Relaxed crystal structures

ScOCl (Pmmn), relaxed in r2SCAN:
{"group": "Pmmn", "origin": 2, "cell": {"a": 3.953, "b": 3.469, "c": 8.404}, "sites": [["Sc", "2b", 0.25, 0.75, 0.1119], ["O", "2a", 0.25, 0.25, 0.9632], ["Cl", "2a", 0.25, 0.25, 0.3275]]}

ScOCl (R-3m), relaxed in r2SCAN:
{"group": "R-3m", "cell": {"a": 3.529, "c": 28.122}, "sites": [["Sc", "6c", 0, 0, 0.1193], ["O", "6c", 0, 0, 0.1952], ["Cl", "6c", 0, 0, 0.3927]]}

Y2ScO3Br3 (C2/m), relaxed in r2SCAN:
{"group": "C2/m", "cell": {"a": 6.503, "b": 11.255, "c": 10.323, "beta": 102.1}, "sites": [["Sc", "4i", 0.8766, 0, 0.1264], ["Y", "8j", 0.8806, 0.3337, 0.1419], ["O", "4i", 0.1806, 0, 0.0832], ["O", "8j", 0.2016, 0.3406, 0.0822], ["Br", "4i", 0.62, 0, 0.3262], ["Br", "8j", 0.6033, 0.339, 0.326]]}

Y2ScO3Cl3 (C2/m), relaxed in r2SCAN:
{"group": "C2/m", "cell": {"a": 6.424, "b": 11.119, "c": 9.78, "beta": 102.61}, "sites": [["Sc", "4i", 0.879, 0, 0.1345], ["Y", "8j", 0.8839, 0.3336, 0.1517], ["O", "4i", 0.1826, 0, 0.0879], ["O", "8j", 0.2027, 0.3403, 0.0864], ["Cl", "4i", 0.6222, 0, 0.3267], ["Cl", "8j", 0.6023, 0.34, 0.3266]]}

LuScO2Cl2 (P2/m), relaxed in r2SCAN:
{"group": "P2/m", "cell": {"a": 6.263, "b": 3.617, "c": 9.686, "beta": 102.43}, "sites": [["Sc", "2m", 0.8815, 0, 0.1387], ["Lu", "2n", 0.3827, 0.5, 0.1501], ["O", "2m", 0.1877, 0, 0.0867], ["O", "2n", 0.7036, 0.5, 0.0861], ["Cl", "2m", 0.6181, 0, 0.3259], ["Cl", "2n", 0.0996, 0.5, 0.3231]]}

Y2ScO3Br3 (C2/m), relaxed in r2SCAN:
{"group": "C2/m", "cell": {"a": 15.979, "b": 5.332, "c": 8.645, "beta": 90.4}, "sites": [["Sc", "4i", 0.0854, 0, 0.102], ["Y", "4i", 0.419, 0, 0.1394], ["Y", "4i", 0.7476, 0, 0.1359], ["O", "4g", 0, 0.2416, 0], ["O", "8j", 0.3351, 0.2539, 1.0029], ["Br", "4i", 0.9167, 0, 0.3238], ["Br", "4i", 0.2481, 0, 0.3192], ["Br", "4i", 0.5838, 0, 0.317]]}

ScBO3 (R-3c), relaxed in BEEF-vdW:
{"group": "R-3c", "cell": {"a": 4.801, "c": 15.513}, "sites": [["Sc", "6b", 0, 0, 0], ["B", "6a", 0, 0, 0.25], ["O", "18e", 0.2887, 0, 0.25]]}

LiScO2 (I41/amd), relaxed in BEEF-vdW:
{"group": "I4_1/amd", "origin": 1, "cell": {"a": 4.215, "c": 9.391}, "sites": [["Sc", "4a", 0, 0, 0], ["Li", "4b", 0, 0, 0.5], ["O", "8e", 0, 0, 0.2284]]}

RbScO2 (R-3m), relaxed in BEEF-vdW:
{"group": "R-3m", "cell": {"a": 3.296, "c": 19.416}, "sites": [["Rb", "3a", 0, 0, 0], ["Sc", "3b", 0, 0, 0.5], ["O", "6c", 0, 0, 0.2223]]}

NaLiSc2O4 (R-3m), relaxed in r2SCAN:
{"group": "R-3m", "cell": {"a": 3.126, "c": 30.837}, "sites": [["Li", "3a", 0, 0, 0], ["Na", "3b", 0, 0, 0.5], ["Sc", "6c", 0, 0, 0.2545], ["O", "6c", 0, 0, 0.1149], ["O", "6c", 0, 0, 0.3761]]}

Lu2ScO3Cl3 (C2/m), relaxed in BEEF-vdW:
{"group": "C2/m", "cell": {"a": 6.401, "b": 11.085, "c": 9.791, "beta": 102.53}, "sites": [["Sc", "4i", 0.8788, 0, 0.1357], ["Lu", "8j", 0.8835, 0.3334, 0.1506], ["O", "4i", 0.1852, 0, 0.0884], ["O", "8j", 0.2011, 0.3389, 0.0864], ["Cl", "4i", 0.6155, 0, 0.3264], ["Cl", "8j", 0.6052, 0.3366, 0.3265]]}

NaScO2 (P63/mmc), relaxed in BEEF-vdW:
{"group": "P6_3/mmc", "cell": {"a": 3.182, "c": 11.103}, "sites": [["Sc", "2a", 0, 0, 0], ["Na", "2d", "1/3", "2/3", 0.75], ["O", "4f", "1/3", "2/3", 0.1003]]}

NaScO2 (P63/mmc), relaxed in r2SCAN:
{"group": "P6_3/mmc", "cell": {"a": 3.149, "c": 10.939}, "sites": [["Sc", "2a", 0, 0, 0], ["Na", "2d", "1/3", "2/3", 0.75], ["O", "4f", "1/3", "2/3", 0.1011]]}
